Relaxed structures from a DFT study of these cases:
- solid Al(C6H15N)Br3 (C6H15N has SMILES CCN(CC)CC); molecular crystal, 4 formula units per primitive cell, an ordered model of a disordered crystal
- gaseous Al(C6H15N)Br3 (C6H15N has SMILES CCN(CC)CC); 4 formula units per primitive cell, an ordered model of a disordered crystal

They can include metastable forms, forms that only their symmetry keeps from distorting, and reference structures, such as a clean host or a free molecule. Many lattices were held, and may come from another functional.

The crystal (Al(C6H15N)Br3), relaxed in rev-vdW-DF2 with the lattice free:
{"group": "Pna2_1", "cell": {"a": 13.294, "b": 7.365, "c": 12.031}, "sites": [["Al", "4a", 0.1423, 0.6757, 0.8655], ["Br", "4a", 0.0071, 0.2216, 0.2893], ["Br", "4a", 0.2265, 0.4913, 0.7407], ["Br", "4a", 0.2409, 0.9228, 0.9126], ["C", "4a", 0.004, 0.294, 0.8993], ["C", "4a", 0.0079, 0.4379, 0.9899], ["C", "4a", 0.0184, 0.7934, 0.1016], ["C", "4a", 0.1031, 0.6549, 0.1037], ["C", "4a", 0.1875, 0.3873, 0.026], ["C", "4a", 0.2085, 0.9585, 0.5552], ["H", "4a", 0.0101, 0.6216, 0.5718], ["H", "4a", 0.0201, 0.8783, 0.0262], ["H", "4a", 0.0282, 0.8848, 0.1731], ["H", "4a", 0.0304, 0.3463, 0.8187], ["H", "4a", 0.0478, 0.456, 0.4722], ["H", "4a", 0.048, 0.1718, 0.9193], ["H", "4a", 0.0565, 0.2689, 0.6085], ["H", "4a", 0.075, 0.7481, 0.3884], ["H", "4a", 0.0963, 0.5648, 0.1768], ["H", "4a", 0.1578, 0.3031, 0.0946], ["H", "4a", 0.1584, 0.8404, 0.5648], ["H", "4a", 0.1756, 0.7255, 0.1094], ["H", "4a", 0.1768, 0.0456, 0.4894], ["H", "4a", 0.192, 0.3014, 0.9516], ["H", "4a", 0.2067, 0.0329, 0.6345], ["N", "4a", 0.1089, 0.5319, 0.0027]]}

A free molecule (1 Al, 3 Br, 6 C, 15 H and 1 N atoms), relaxed in rev-vdW-DF2:
26
pbc="F F F"
H 1.286 -1.507 -2.872
H 1.299 0.225 -2.496
H 2.329 -0.902 -1.572
H -2.426 -1.616 -0.462
H -2.809 0.114 -0.251
H -3.161 -1.042 1.046
H 0.976 1.867 1.878
H 0.603 0.423 2.858
H 2.287 0.847 2.495
H -0.75 -1.039 -1.68
H 0.293 -2.037 -0.631
H -1.208 0.188 1.722
H -0.717 -1.492 1.377
H 1.536 -1.07 1.063
H 2.075 0.364 0.149
Br 1.565 2.893 -1.069
Br -1.606 1.495 -2.673
Br -1.715 2.869 0.888
C 1.349 -0.778 -2.05
C -2.438 -0.787 0.258
C 1.268 0.828 2.082
C 0.185 -1.044 -1.106
C -1.09 -0.554 0.924
C 1.296 -0.018 0.818
N 0.011 -0.046 0.018
Al -0.44 1.817 -0.715
